Relaxed point defects in MgAl2Te2S2 (R-3m)

Each is one defect in a periodic cell, named by the atoms that it adds and removes. Nearby atoms may have rearranged, and its site needn't be the most stable one. Unless it was free, the lattice is the bulk crystal's, which may come from another functional.

Mg in place of one Al atom (Al31Mg17S32Te32, charge -1), relaxed in r2SCAN+rVV10:
112
Lattice="8.0331 -4.6379 -13.0613 0 9.2758 -13.0613 8.0331 4.6379 13.0613" pbc="T T T"
Al 8.033 2.319 -22.692
Al 6.023 5.8 -22.692
Al 10.042 5.8 -22.692
Te 8.031 4.639 -21.419
Te 8.029 2.236 -17.873
Te 10.109 5.844 -17.872
Te 5.936 5.852 -17.875
Mg 8.018 4.646 -16.522
S 6.021 1.169 -14.351
S 4.016 4.645 -14.351
S 6.023 8.116 -14.35
S 10.034 8.114 -14.351
S 8.027 -2.317 -14.335
S 10.031 1.167 -14.349
S 12.038 4.641 -14.349
S 2 8.122 -14.335
S 14.054 8.12 -14.335
S 8.03 4.641 -14.215
Mg 6.023 -1.14 -13.078
Mg 10.033 -1.141 -13.077
Mg 4.019 2.328 -13.083
Mg 12.037 2.326 -13.08
Mg 8.028 2.384 -13.077
Mg 2.018 5.797 -13.079
Mg 6.075 5.771 -13.077
Mg 9.985 5.769 -13.076
Mg 14.039 5.796 -13.077
S 8.03 0.023 -11.806
S 5.985 3.461 -11.756
S 10.074 3.46 -11.754
S 4.031 6.951 -11.808
S 8.031 7.003 -11.755
S 12.031 6.95 -11.806
Al 4.016 0.007 -9.629
Al 8.032 0.01 -9.638
Al 12.049 0.006 -9.628
Al 2.012 3.479 -9.628
Al 6.015 3.476 -9.596
Al 10.051 3.473 -9.593
Al 14.053 3.478 -9.627
Al 4.023 6.955 -9.639
Al 8.033 6.971 -9.595
Al 12.042 6.954 -9.637
Al 6.028 10.435 -9.629
Al 10.038 10.434 -9.628
Te 6.025 -1.153 -8.361
Te 10.037 -1.153 -8.361
Te 2.013 5.799 -8.362
Te 14.052 5.798 -8.36
Te 4.019 9.272 -8.362
Te 12.046 9.271 -8.36
Te 4.003 2.313 -8.332
Te 8.03 2.315 -8.337
Te 12.063 2.311 -8.33
Te 6.019 5.803 -8.338
Te 10.044 5.8 -8.338
Te 8.032 9.294 -8.331
Te 4.001 0.023 -4.715
Te 8.024 -0.007 -4.706
Te 12.048 0.019 -4.716
Te 2.011 3.471 -4.713
Te 6.014 3.48 -4.708
Te 10.04 3.481 -4.709
Te 14.041 3.474 -4.713
Te 3.999 6.967 -4.706
Te 8.025 6.968 -4.708
Te 12.052 6.974 -4.707
Te 6.03 10.437 -4.712
Te 10.013 10.44 -4.716
Al 5.998 -1.19 -3.468
Al 10.048 -1.195 -3.469
Al 1.959 5.808 -3.466
Al 14.091 5.812 -3.469
Al 3.979 9.312 -3.466
Al 12.063 9.319 -3.469
Al 4.003 2.322 -3.436
Al 8.026 2.314 -3.445
Al 12.048 2.319 -3.437
Al 6.009 5.806 -3.445
Al 10.042 5.808 -3.446
Al 8.024 9.288 -3.436
S 4.012 2.324 -1.263
S 8.028 2.324 -1.272
S 12.044 2.323 -1.264
S 6.02 5.801 -1.271
S 10.035 5.802 -1.272
S 8.026 9.279 -1.264
Mg 4.024 -0.006 -0.017
Mg 8.031 -0.005 -0.021
Mg 12.035 -0.007 -0.017
Mg 16.062 0.004 -0.007
Mg 6.02 3.482 -0.008
Mg 10.039 3.482 -0.009
Mg 8.028 6.962 -0.009
S 2.009 1.165 1.261
S 6.027 1.164 1.264
S 10.036 1.164 1.264
S 14.051 1.165 1.261
S 4.017 4.643 1.265
S 8.031 4.641 1.266
S 12.044 4.645 1.264
S 6.021 8.115 1.265
S 10.039 8.117 1.264
S 8.03 11.593 1.261
Al 8.033 4.639 3.436
Te 6.023 3.479 4.705
Te 10.041 3.479 4.704
Te 8.032 6.959 4.705
Te 8.024 4.644 8.352
Al 6.01 3.481 9.613
Al 10.036 3.481 9.613
Al 8.024 6.969 9.613
